Relaxed crystal structures

CuMg2GaSe4 (I-42m), relaxed in r2SCAN+rVV10:
{"group": "I-42m", "cell": {"a": 5.753, "c": 11.475}, "sites": [["Cu", "2a", 0, 0, 0], ["Mg", "4d", 0, 0.5, 0.25], ["Ga", "2b", 0, 0, 0.5], ["Se", "8i", 0.2486, 0.2486, 0.3838]]}

CuMg2GaSe4 (Pmn21), relaxed in r2SCAN+rVV10:
{"group": "Pmn2_1", "cell": {"a": 8.117, "b": 7.03, "c": 6.667}, "sites": [["Mg", "4b", 0.2515, 0.3256, 0], ["Cu", "2a", 0, 0.8375, -0.0014], ["Ga", "2a", 0, 0.1693, 0.4984], ["Se", "4b", 0.25, 0.325, 0.3856], ["Se", "2a", 0, 0.8524, 0.3612], ["Se", "2a", 0, 0.1563, 0.8601]]}

Ag2GaBSe4 (I-4), relaxed in r2SCAN+rVV10:
{"group": "I-4", "cell": {"a": 5.86, "c": 10.077}, "sites": [["Ag", "2a", 0, 0, 0], ["Ag", "2c", 0, 0.5, 0.25], ["Ga", "2b", 0, 0, 0.5], ["B", "2d", 0, 0.5, 0.75], ["Se", "8g", 0.1944, 0.2784, 0.6364]]}

Ag2GaBSe4 (P1), no spin, relaxed in r2SCAN+rVV10:
{"group": "P1", "cell": {"a": 5.905, "b": 5.828, "c": 6.545, "alpha": 62.24, "beta": 116.56, "gamma": 89.64}, "sites": [["Ag", "1a", 0, 0, 0], ["Ag", "1a", 0.2365, 0.3596, 0.4695], ["Ga", "1a", 0.4611, 0.5508, 0.9772], ["B", "1a", 0.72, 0.8064, 0.4863], ["Se", "1a", 0.0547, 0.9052, 0.6773], ["Se", "1a", 0.4002, 0.1371, 0.2608], ["Se", "1a", 0.6489, 0.4788, 0.7433], ["Se", "1a", 0.7807, 0.6972, 0.2504]]}

CuBSe2 (I-42d), no spin, relaxed in r2SCAN+rVV10:
{"group": "I-42d", "cell": {"a": 5.268, "c": 9.636}, "sites": [["Cu", "4a", 0, 0, 0], ["B", "4b", 0, 0, 0.5], ["Se", "8d", 0.2958, 0.25, 0.125]]}

Cu2GaAlSe2S2 (C2), relaxed in r2SCAN+rVV10:
{"group": "C2", "cell": {"a": 7.674, "b": 10.751, "c": 5.441, "beta": 135.11}, "sites": [["Cu", "2a", 0, 0, 0], ["Cu", "2b", 0, 0.2795, 0.5], ["Ga", "2a", 0, 0.5131, 0], ["Al", "2b", 0, 0.771, 0.5], ["Se", "4c", 0.2432, 0.1416, 0.9961], ["S", "4c", 0.2491, 0.8898, 0.5068]]}
